Relaxed structures from a DFT study of these cases:
- the etch step (*Si)SiCl3 + Cl2(g) → *SiCl + SiCl4(g) (Cl2 breaking the last Si-Si back bond; once the site has reacted with 2 Cl2) on Si(100)-(2×1), with one Cl on each dimer atom
- the etch step Cl2(g) → Cl (held as an anion, near the surface but with no covalent bond to it) + Cl (on a further Si and a further Si), with the surface's Si-Si parted (the first reaction of Cl2 near the Si-Si back bond of (*Si)SiCl3; once the site has reacted with 2 Cl2) on Si(100)-(2×1), with one Cl on each dimer atom

They can include metastable forms and reference structures, such as a clean host or a free molecule. Learned potentials proposed many of the starting structures, and made any amorphous part.

A slab (Cl10H16Si56), relaxed in r2SCAN+rVV10 with the first 32 atoms held:
82
Lattice="10.8715 0 0 0 10.8715 0 0 0 25" pbc="T T F"
H 0.805 0.805 6.004
H 6.24 0.804 6
H 1.913 1.913 6.004
H 7.35 1.914 6
H 3.523 3.523 6.004
H 8.958 3.522 6
H 4.63 4.63 6.004
H 10.068 4.632 6
H 0.804 6.24 6
H 6.241 6.241 6.004
H 1.914 7.35 6
H 7.348 7.348 6.004
H 3.522 8.958 6
H 8.959 8.959 6.004
H 4.632 10.068 6
H 10.066 10.066 6.004
Si 0 0 6.927
Si 5.436 0 6.927
Si 2.718 2.718 6.927
Si 8.154 2.718 6.927
Si 0 5.436 6.927
Si 5.436 5.436 6.927
Si 2.718 8.154 6.927
Si 8.154 8.154 6.927
Si 4.077 1.359 8.286
Si 9.513 1.359 8.286
Si 1.359 4.077 8.286
Si 6.795 4.077 8.286
Si 4.077 6.795 8.286
Si 9.513 6.795 8.286
Si 1.359 9.513 8.286
Si 6.795 9.513 8.286
Si 2.722 0.007 9.625
Si 8.132 0.025 9.637
Si 5.462 2.706 9.641
Si 2.693 5.448 9.641
Si 0.022 8.128 9.636
Si 5.432 8.148 9.625
Si 10.847 2.744 9.667
Si 8.177 5.411 9.666
Si 4.077 4.077 10.931
Si 9.511 9.511 10.906
Si 1.366 1.372 10.962
Si 6.787 6.78 10.961
Si 4.077 9.513 10.972
Si 6.813 1.385 11.068
Si 9.512 4.077 11.128
Si 1.339 6.769 11.067
Si 10.817 0.031 12.244
Si 8.206 8.121 12.244
Si 2.803 2.68 12.295
Si 5.352 5.474 12.294
Si 2.674 8.228 12.351
Si 5.479 10.796 12.351
Si 8.093 2.763 12.542
Si 0.058 5.392 12.543
Si 4.053 1.203 13.666
Si 4.102 6.949 13.665
Si 1.22 9.541 13.655
Si 6.932 9.483 13.656
Si 9.581 1.351 13.77
Si 1.58 3.981 13.806
Si 6.572 4.173 13.807
Si 9.442 6.801 13.773
Si 2.206 0.366 14.898
Si 5.945 7.788 14.901
Si 10.331 8.649 14.935
Si 8.688 10.38 14.936
Si 0.581 2.175 14.971
Si 7.569 5.98 14.973
Si 5.223 2.639 15.083
Si 2.928 5.518 15.081
Cl 6.743 2.091 16.327
Cl 1.409 6.078 16.321
Cl 3.633 2.678 16.475
Cl 4.512 5.473 16.479
Cl 5.535 8.551 16.769
Cl 2.615 10.473 16.766
Cl 0.065 2.59 16.923
Cl 8.082 5.562 16.926
Cl 10.668 8.473 16.959
Cl 8.349 10.557 16.959

A slab (Cl12H16Si56), relaxed in r2SCAN+rVV10 with the first 32 atoms held:
84
Lattice="10.8715 0 0 0 10.8715 0 0 0 25" pbc="T T F"
H 0.805 0.805 6.004
H 6.24 0.804 6
H 1.913 1.913 6.004
H 7.35 1.914 6
H 3.523 3.523 6.004
H 8.958 3.522 6
H 4.63 4.63 6.004
H 10.068 4.632 6
H 0.804 6.24 6
H 6.241 6.241 6.004
H 1.914 7.35 6
H 7.348 7.348 6.004
H 3.522 8.958 6
H 8.959 8.959 6.004
H 4.632 10.068 6
H 10.066 10.066 6.004
Si 0 0 6.927
Si 5.436 0 6.927
Si 2.718 2.718 6.927
Si 8.154 2.718 6.927
Si 0 5.436 6.927
Si 5.436 5.436 6.927
Si 2.718 8.154 6.927
Si 8.154 8.154 6.927
Si 4.077 1.359 8.286
Si 9.513 1.359 8.286
Si 1.359 4.077 8.286
Si 6.795 4.077 8.286
Si 4.077 6.795 8.286
Si 9.513 6.795 8.286
Si 1.359 9.513 8.286
Si 6.795 9.513 8.286
Si 8.145 0.022 9.633
Si 10.858 2.722 9.625
Si 2.713 5.461 9.648
Si 8.095 5.45 9.63
Si 0.064 8.12 9.642
Si 5.409 8.152 9.642
Si 5.453 2.72 9.655
Si 2.745 10.846 9.672
Si 9.411 4.035 10.935
Si 9.57 9.529 10.883
Si 1.399 1.41 10.963
Si 4.122 4.147 10.97
Si 6.733 6.801 11.011
Si 6.779 1.345 11.051
Si 1.415 6.794 11.102
Si 4.06 9.426 11.087
Si 10.753 5.4 12.223
Si 8.188 8.197 12.184
Si 0.064 10.862 12.24
Si 2.787 2.805 12.297
Si 8.136 2.705 12.436
Si 5.447 10.794 12.395
Si 5.374 5.472 12.467
Si 2.794 8.088 12.639
Si 1.159 3.988 13.546
Si 4.027 1.309 13.632
Si 9.474 6.835 13.572
Si 9.576 1.273 13.653
Si 6.969 9.516 13.677
Si 6.774 4.128 13.772
Si 1.336 9.566 13.768
Si 4.251 6.81 14.155
Si 2.194 0.556 14.934
Si 0.449 2.2 14.86
Cl 1.34 5.584 14.911
Si 7.806 5.914 14.921
Si 10.384 8.584 14.851
Si 8.787 10.362 14.912
Si 5.311 2.708 14.955
Si 6.259 7.762 14.999
Cl 3.65 3.559 15.869
Cl 6.324 1.76 16.446
Si 3.636 6.345 16.513
Cl 8.571 5.342 16.739
Cl 0.061 2.837 16.767
Cl 10.74 8.053 16.802
Cl 3.238 8.346 16.791
Cl 8.868 0.004 16.91
Cl 2.627 0.453 16.944
Cl 6.442 8.67 16.854
Cl 5.388 5.759 17.434
Cl 2.274 5.553 17.855

A slab (Cl10H16Si55), relaxed in r2SCAN+rVV10 with the first 32 atoms held:
81
Lattice="10.8715 0 0 0 10.8715 0 0 0 25" pbc="T T F"
H 0.805 0.805 6.004
H 6.24 0.804 6
H 1.913 1.913 6.004
H 7.35 1.914 6
H 3.523 3.523 6.004
H 8.958 3.522 6
H 4.63 4.63 6.004
H 10.068 4.632 6
H 0.804 6.24 6
H 6.241 6.241 6.004
H 1.914 7.35 6
H 7.348 7.348 6.004
H 3.522 8.958 6
H 8.959 8.959 6.004
H 4.632 10.068 6
H 10.066 10.066 6.004
Si 0 0 6.927
Si 5.436 0 6.927
Si 2.718 2.718 6.927
Si 8.154 2.718 6.927
Si 0 5.436 6.927
Si 5.436 5.436 6.927
Si 2.718 8.154 6.927
Si 8.154 8.154 6.927
Si 4.077 1.359 8.286
Si 9.513 1.359 8.286
Si 1.359 4.077 8.286
Si 6.795 4.077 8.286
Si 4.077 6.795 8.286
Si 9.513 6.795 8.286
Si 1.359 9.513 8.286
Si 6.795 9.513 8.286
Si 8.13 0.021 9.645
Si 10.856 2.73 9.628
Si 2.71 5.45 9.636
Si 0.037 8.124 9.637
Si 2.745 10.853 9.615
Si 5.454 2.711 9.657
Si 8.124 5.432 9.673
Si 5.428 8.164 9.652
Si 1.349 1.321 10.898
Si 9.511 9.49 10.904
Si 4.071 4.092 10.958
Si 9.502 4.063 11.031
Si 6.704 6.766 11.037
Si 4.135 9.579 11.03
Si 6.791 1.367 11.081
Si 1.411 6.805 11.062
Si 2.728 2.665 12.199
Si 8.16 8.143 12.242
Si 10.864 10.846 12.235
Si 0.006 5.421 12.383
Si 2.789 8.243 12.384
Si 5.46 0.029 12.526
Si 8.16 2.716 12.457
Si 5.281 5.429 12.459
Si 1.247 3.816 13.555
Si 9.522 1.217 13.71
Si 6.766 4.137 13.75
Si 9.496 6.818 13.653
Si 1.351 9.578 13.676
Si 3.991 1.465 13.775
Si 6.982 9.504 13.751
Si 4.216 7.111 13.879
Si 2.19 0.498 14.947
Si 0.405 2.113 14.888
Si 7.761 5.912 14.936
Si 10.492 8.544 14.862
Cl 2.488 4.576 15.008
Si 6.19 7.727 14.988
Si 8.831 10.256 14.971
Si 5.417 2.808 15.128
Cl 3.017 7.396 15.59
Cl 6.511 1.322 16.033
Cl 10.847 2.794 16.778
Cl 4.872 3.933 16.764
Cl 8.287 5.379 16.848
Cl 0.052 7.932 16.779
Cl 2.675 0.041 16.893
Cl 5.902 8.236 16.959
Cl 8.803 10.528 17.02

A slab (Cl10H16Si55), relaxed in r2SCAN+rVV10 with the first 32 atoms held:
81
Lattice="10.8715 0 0 0 10.8715 0 0 0 25" pbc="T T F"
H 0.805 0.805 6.004
H 6.24 0.804 6
H 1.913 1.913 6.004
H 7.35 1.914 6
H 3.523 3.523 6.004
H 8.958 3.522 6
H 4.63 4.63 6.004
H 10.068 4.632 6
H 0.804 6.24 6
H 6.241 6.241 6.004
H 7.348 7.348 6.004
H 1.914 7.35 6
H 3.522 8.958 6
H 8.959 8.959 6.004
H 4.632 10.068 6
H 10.066 10.066 6.004
Si 0 0 6.927
Si 5.436 0 6.927
Si 2.718 2.718 6.927
Si 8.154 2.718 6.927
Si 0 5.436 6.927
Si 5.436 5.436 6.927
Si 2.718 8.154 6.927
Si 8.154 8.154 6.927
Si 4.077 1.359 8.286
Si 9.513 1.359 8.286
Si 1.359 4.077 8.286
Si 6.795 4.077 8.286
Si 4.077 6.795 8.286
Si 9.513 6.795 8.286
Si 1.359 9.513 8.286
Si 6.795 9.513 8.286
Si 8.134 0.023 9.645
Si 2.703 5.443 9.636
Si 8.172 5.408 9.616
Si 0.03 8.117 9.637
Si 5.424 8.169 9.627
Si 2.721 0.031 9.672
Si 5.443 2.7 9.657
Si 10.861 2.726 9.653
Si 6.832 6.804 10.899
Si 9.535 9.513 10.903
Si 1.387 1.45 11.039
Si 9.448 4.02 11.032
Si 4.061 4.082 10.958
Si 4.091 9.525 11.026
Si 6.788 1.363 11.08
Si 1.349 6.742 11.061
Si 5.486 5.427 12.2
Si 8.18 8.16 12.236
Si 0.009 10.865 12.242
Si 10.786 5.364 12.389
Si 2.734 8.152 12.376
Si 8.124 2.695 12.526
Si 2.728 2.871 12.461
Si 5.439 10.863 12.452
Si 4.336 6.914 13.552
Si 1.334 9.527 13.65
Si 4.021 1.381 13.745
Si 9.448 6.802 13.678
Si 6.937 9.503 13.709
Si 9.521 1.173 13.753
Si 6.685 4.164 13.774
Si 1.046 3.934 13.887
Si 2.246 0.387 14.931
Si 7.655 5.962 14.948
Si 6.041 7.749 14.889
Si 10.48 8.534 14.863
Si 0.432 1.957 14.988
Cl 3.544 5.693 15.002
Si 8.769 10.196 14.971
Si 5.344 2.735 15.125
Cl 0.739 5.122 15.605
Cl 6.832 1.662 16.049
Cl 4.192 3.287 16.741
Cl 0.221 8.105 16.78
Cl 5.365 8.174 16.781
Cl 2.782 10.729 16.841
Cl 8.109 5.48 16.895
Cl 10.8 2.234 16.963
Cl 8.49 10.223 17.019

A slab (Cl10H16Si55), relaxed in r2SCAN+rVV10 with the first 32 atoms held:
81
Lattice="10.8715 0 0 0 10.8715 0 0 0 25" pbc="T T F"
H 0.805 0.805 6.004
H 6.24 0.804 6
H 1.913 1.913 6.004
H 7.35 1.914 6
H 3.523 3.523 6.004
H 8.958 3.522 6
H 4.63 4.63 6.004
H 10.068 4.632 6
H 0.804 6.24 6
H 6.241 6.241 6.004
H 7.348 7.348 6.004
H 1.914 7.35 6
H 3.522 8.958 6
H 8.959 8.959 6.004
H 4.632 10.068 6
H 10.066 10.066 6.004
Si 0 0 6.927
Si 5.436 0 6.927
Si 2.718 2.718 6.927
Si 8.154 2.718 6.927
Si 0 5.436 6.927
Si 5.436 5.436 6.927
Si 2.718 8.154 6.927
Si 8.154 8.154 6.927
Si 4.077 1.359 8.286
Si 9.513 1.359 8.286
Si 1.359 4.077 8.286
Si 6.795 4.077 8.286
Si 4.077 6.795 8.286
Si 9.513 6.795 8.286
Si 1.359 9.513 8.286
Si 6.795 9.513 8.286
Si 8.142 0.012 9.638
Si 10.861 2.73 9.635
Si 2.716 5.439 9.632
Si 0.046 8.11 9.636
Si 5.423 8.165 9.637
Si 2.72 0.034 9.653
Si 5.455 2.7 9.66
Si 8.117 5.436 9.653
Si 9.535 9.492 10.894
Si 1.371 1.426 11.008
Si 9.467 4.048 10.993
Si 4.074 4.084 10.962
Si 6.725 6.784 11.013
Si 4.105 9.556 10.999
Si 6.804 1.349 11.07
Si 1.398 6.759 11.058
Si 8.185 8.141 12.234
Si 0.014 10.842 12.234
Si 10.832 5.367 12.349
Si 2.747 2.814 12.392
Si 5.335 5.41 12.403
Si 2.787 8.193 12.361
Si 8.18 2.689 12.454
Si 5.465 10.847 12.458
Si 9.503 6.797 13.645
Si 9.543 1.187 13.717
Si 4.04 1.378 13.724
Si 6.779 4.113 13.721
Si 1.356 9.527 13.652
Si 6.972 9.486 13.719
Si 1.108 3.892 13.779
Si 4.263 7.056 13.804
Si 2.263 0.4 14.921
Si 0.452 1.971 14.945
Si 7.764 5.886 14.916
Si 10.479 8.545 14.858
Si 5.356 2.802 15.035
Si 6.2 7.702 14.951
Si 8.787 10.245 14.958
Cl 1.058 5.081 15.478
Cl 3.099 7.162 15.522
Cl 4.146 4.03 16.146
Cl 6.456 1.69 16.347
Cl 8.267 5.329 16.83
Cl 0.089 8.052 16.798
Cl 2.813 10.775 16.838
Cl 10.843 2.351 16.907
Cl 5.861 8.191 16.918
Cl 8.596 10.457 16.998

A slab (Cl12H16Si56), relaxed in r2SCAN+rVV10 with the first 32 atoms held:
84
Lattice="10.8715 0 0 0 10.8715 0 0 0 30" pbc="T T F"
H 0.805 0.805 6.004
H 6.24 0.804 6
H 1.913 1.913 6.004
H 7.35 1.914 6
H 3.523 3.523 6.004
H 8.958 3.522 6
H 4.63 4.63 6.004
H 10.068 4.632 6
H 0.804 6.24 6
H 6.241 6.241 6.004
H 1.914 7.35 6
H 7.348 7.348 6.004
H 3.522 8.958 6
H 8.959 8.959 6.004
H 4.632 10.068 6
H 10.066 10.066 6.004
Si 0 0 6.927
Si 5.436 0 6.927
Si 2.718 2.718 6.927
Si 8.154 2.718 6.927
Si 0 5.436 6.927
Si 5.436 5.436 6.927
Si 2.718 8.154 6.927
Si 8.154 8.154 6.927
Si 4.077 1.359 8.286
Si 9.513 1.359 8.286
Si 1.359 4.077 8.286
Si 6.795 4.077 8.286
Si 4.077 6.795 8.286
Si 9.513 6.795 8.286
Si 1.359 9.513 8.286
Si 6.795 9.513 8.286
Si 8.145 0.022 9.633
Si 10.858 2.722 9.625
Si 2.713 5.461 9.648
Si 8.095 5.45 9.63
Si 0.064 8.12 9.642
Si 5.409 8.152 9.642
Si 5.453 2.72 9.655
Si 2.745 10.846 9.672
Si 9.411 4.035 10.935
Si 9.57 9.529 10.883
Si 1.399 1.41 10.963
Si 4.122 4.147 10.97
Si 6.733 6.801 11.011
Si 6.779 1.345 11.052
Si 1.415 6.795 11.102
Si 4.06 9.426 11.087
Si 10.753 5.4 12.223
Si 8.188 8.197 12.184
Si 0.064 10.862 12.241
Si 2.787 2.805 12.297
Si 8.136 2.705 12.436
Si 5.447 10.794 12.395
Si 5.374 5.472 12.467
Si 2.794 8.088 12.639
Si 1.159 3.988 13.546
Si 4.027 1.309 13.632
Si 9.474 6.835 13.572
Si 9.575 1.274 13.653
Si 6.969 9.516 13.677
Si 6.774 4.128 13.772
Si 1.336 9.566 13.768
Si 4.25 6.81 14.155
Si 2.194 0.556 14.934
Si 0.449 2.2 14.861
Cl 1.339 5.584 14.911
Si 7.805 5.914 14.921
Si 10.384 8.585 14.851
Si 8.787 10.363 14.912
Si 5.311 2.708 14.955
Si 6.259 7.762 14.999
Cl 3.65 3.559 15.869
Cl 6.324 1.76 16.446
Si 3.636 6.345 16.513
Cl 8.57 5.342 16.739
Cl 0.061 2.837 16.767
Cl 10.74 8.053 16.802
Cl 3.237 8.346 16.791
Cl 8.868 0.004 16.911
Cl 2.627 0.453 16.944
Cl 6.441 8.67 16.854
Cl 5.388 5.759 17.434
Cl 2.274 5.553 17.855

A slab (Cl14H16Si56), relaxed in r2SCAN+rVV10 with the first 32 atoms held:
86
Lattice="10.8715 0 0 0 10.8715 0 0 0 30" pbc="T T F"
H 0.805 0.805 6.004
H 6.24 0.804 6
H 1.913 1.913 6.004
H 7.35 1.914 6
H 3.523 3.523 6.004
H 8.958 3.522 6
H 4.63 4.63 6.004
H 10.068 4.632 6
H 0.804 6.24 6
H 6.241 6.241 6.004
H 1.914 7.35 6
H 7.348 7.348 6.004
H 3.522 8.958 6
H 8.959 8.959 6.004
H 4.632 10.068 6
H 10.066 10.066 6.004
Si 0 0 6.927
Si 5.436 0 6.927
Si 2.718 2.718 6.927
Si 8.154 2.718 6.927
Si 0 5.436 6.927
Si 5.436 5.436 6.927
Si 2.718 8.154 6.927
Si 8.154 8.154 6.927
Si 4.077 1.359 8.286
Si 9.513 1.359 8.286
Si 1.359 4.077 8.286
Si 6.795 4.077 8.286
Si 4.077 6.795 8.286
Si 9.513 6.795 8.286
Si 1.359 9.513 8.286
Si 6.795 9.513 8.286
Si 8.145 0.022 9.634
Si 10.858 2.721 9.625
Si 8.096 5.45 9.629
Si 2.713 5.462 9.647
Si 0.063 8.12 9.642
Si 5.409 8.152 9.642
Si 5.453 2.719 9.654
Si 2.745 10.847 9.672
Si 9.411 4.035 10.936
Si 9.57 9.529 10.884
Si 1.398 1.409 10.965
Si 4.121 4.146 10.967
Si 6.734 6.801 11.008
Si 6.779 1.345 11.052
Si 1.413 6.794 11.102
Si 4.06 9.427 11.087
Si 10.751 5.4 12.226
Si 8.188 8.196 12.184
Si 0.063 10.86 12.244
Si 2.787 2.805 12.297
Si 8.136 2.706 12.437
Si 5.446 10.795 12.395
Si 5.376 5.471 12.46
Si 2.791 8.088 12.637
Si 1.158 3.987 13.548
Si 4.027 1.31 13.632
Si 9.471 6.836 13.576
Si 9.576 1.274 13.655
Si 6.97 9.516 13.675
Si 6.774 4.132 13.771
Si 1.336 9.565 13.772
Si 4.253 6.809 14.144
Si 2.197 0.555 14.935
Si 0.45 2.199 14.864
Cl 1.338 5.587 14.912
Si 7.8 5.918 14.926
Si 10.383 8.584 14.856
Si 8.786 10.362 14.914
Si 5.313 2.71 14.953
Si 6.253 7.767 14.999
Cl 3.65 3.56 15.87
Cl 6.329 1.768 16.444
Si 3.63 6.336 16.494
Cl 8.557 5.339 16.745
Cl 0.059 2.833 16.771
Cl 10.723 8.048 16.808
Cl 3.201 8.33 16.766
Cl 6.403 8.687 16.848
Cl 2.638 0.45 16.942
Cl 8.858 10.868 16.913
Cl 5.372 5.773 17.444
Cl 2.26 5.534 17.846
Cl 2.986 7.11 20.372
Cl 3.391 8.094 22.07

A slab (Cl14H16Si56), relaxed in r2SCAN+rVV10 with the first 32 atoms held:
86
Lattice="10.8715 0 0 0 10.8715 0 0 0 30" pbc="T T F"
H 0.805 0.805 6.004
H 6.24 0.804 6
H 1.913 1.913 6.004
H 7.35 1.914 6
H 3.523 3.523 6.004
H 8.958 3.522 6
H 4.63 4.63 6.004
H 10.068 4.632 6
H 0.804 6.24 6
H 6.241 6.241 6.004
H 1.914 7.35 6
H 7.348 7.348 6.004
H 3.522 8.958 6
H 8.959 8.959 6.004
H 4.632 10.068 6
H 10.066 10.066 6.004
Si 0 0 6.927
Si 5.436 0 6.927
Si 2.718 2.718 6.927
Si 8.154 2.718 6.927
Si 0 5.436 6.927
Si 5.436 5.436 6.927
Si 2.718 8.154 6.927
Si 8.154 8.154 6.927
Si 4.077 1.359 8.286
Si 9.513 1.359 8.286
Si 1.359 4.077 8.286
Si 6.795 4.077 8.286
Si 4.077 6.795 8.286
Si 9.513 6.795 8.286
Si 1.359 9.513 8.286
Si 6.795 9.513 8.286
Si 8.145 0.022 9.634
Si 10.859 2.721 9.627
Si 8.099 5.449 9.628
Si 2.712 5.461 9.647
Si 0.062 8.12 9.641
Si 5.409 8.153 9.641
Si 5.453 2.718 9.653
Si 2.745 10.848 9.672
Si 9.412 4.036 10.94
Si 9.569 9.529 10.885
Si 1.399 1.411 10.967
Si 4.12 4.143 10.965
Si 6.738 6.801 11.003
Si 6.779 1.346 11.053
Si 1.411 6.794 11.1
Si 4.059 9.428 11.086
Si 10.752 5.402 12.23
Si 8.186 8.197 12.184
Si 0.064 10.86 12.245
Si 2.788 2.807 12.302
Si 8.135 2.707 12.441
Si 5.381 5.468 12.449
Si 5.445 10.796 12.395
Si 2.79 8.088 12.631
Si 4.028 1.309 13.637
Si 1.159 3.989 13.557
Si 9.469 6.836 13.577
Si 9.575 1.273 13.656
Si 6.965 9.514 13.676
Si 6.771 4.133 13.775
Si 1.336 9.562 13.773
Si 4.253 6.8 14.122
Si 2.196 0.552 14.939
Si 0.45 2.196 14.867
Cl 1.323 5.581 14.936
Si 7.797 5.923 14.928
Si 10.38 8.585 14.856
Si 8.782 10.362 14.912
Si 5.308 2.713 14.961
Si 6.243 7.768 15
Cl 3.636 3.55 15.877
Cl 6.323 1.779 16.457
Si 3.616 6.323 16.459
Cl 8.56 5.339 16.743
Cl 3.171 8.326 16.663
Cl 0.061 2.827 16.775
Cl 10.711 8.052 16.811
Cl 6.367 8.702 16.847
Cl 2.638 0.439 16.947
Cl 8.848 10.868 16.911
Cl 5.377 5.772 17.392
Cl 2.284 5.561 17.868
Cl 3.53 7.661 20.098
Cl 4.406 9.307 20.808

A slab (Cl14H16Si56), relaxed in r2SCAN+rVV10 with the first 32 atoms held:
86
Lattice="10.8715 0 0 0 10.8715 0 0 0 30" pbc="T T F"
H 0.805 0.805 6.004
H 6.24 0.804 6
H 1.913 1.913 6.004
H 7.35 1.914 6
H 3.523 3.523 6.004
H 8.958 3.522 6
H 4.63 4.63 6.004
H 10.068 4.632 6
H 0.804 6.24 6
H 6.241 6.241 6.004
H 1.914 7.35 6
H 7.348 7.348 6.004
H 3.522 8.958 6
H 8.959 8.959 6.004
H 4.632 10.068 6
H 10.066 10.066 6.004
Si 0 0 6.927
Si 5.436 0 6.927
Si 2.718 2.718 6.927
Si 8.154 2.718 6.927
Si 0 5.436 6.927
Si 5.436 5.436 6.927
Si 2.718 8.154 6.927
Si 8.154 8.154 6.927
Si 4.077 1.359 8.286
Si 9.513 1.359 8.286
Si 1.359 4.077 8.286
Si 6.795 4.077 8.286
Si 4.077 6.795 8.286
Si 9.513 6.795 8.286
Si 1.359 9.513 8.286
Si 6.795 9.513 8.286
Si 8.144 0.022 9.633
Si 10.858 2.722 9.624
Si 2.714 5.46 9.648
Si 8.094 5.451 9.63
Si 0.064 8.119 9.641
Si 5.409 8.153 9.643
Si 5.453 2.719 9.655
Si 2.745 10.846 9.672
Si 9.409 4.036 10.934
Si 9.569 9.528 10.881
Si 1.399 1.411 10.962
Si 4.122 4.146 10.971
Si 6.732 6.803 11.012
Si 6.776 1.343 11.052
Si 1.417 6.795 11.101
Si 4.061 9.427 11.088
Si 10.754 5.401 12.218
Si 8.19 8.198 12.184
Si 0.06 10.863 12.238
Si 2.788 2.801 12.298
Si 8.133 2.704 12.433
Si 5.445 10.793 12.4
Si 5.372 5.474 12.468
Si 2.795 8.09 12.64
Si 1.16 3.989 13.539
Si 4.027 1.308 13.642
Si 9.477 6.834 13.57
Si 9.57 1.272 13.652
Si 6.972 9.517 13.679
Si 6.773 4.126 13.767
Si 1.333 9.568 13.763
Si 4.253 6.814 14.162
Si 2.18 0.561 14.931
Si 0.44 2.209 14.854
Cl 1.353 5.582 14.9
Si 7.81 5.907 14.914
Si 10.386 8.584 14.851
Si 8.788 10.362 14.919
Si 5.313 2.712 14.957
Si 6.272 7.755 14.995
Cl 3.657 3.553 15.888
Cl 6.348 1.764 16.428
Si 3.65 6.369 16.525
Cl 8.568 5.351 16.739
Cl 0.045 2.856 16.755
Cl 10.763 8.054 16.798
Cl 3.28 8.375 16.799
Cl 8.873 0.002 16.917
Cl 6.492 8.638 16.855
Cl 2.545 0.46 16.963
Cl 5.388 5.757 17.451
Cl 2.268 5.587 17.848
Cl 4.861 10.768 19.169
Cl 6.454 10.249 20.249
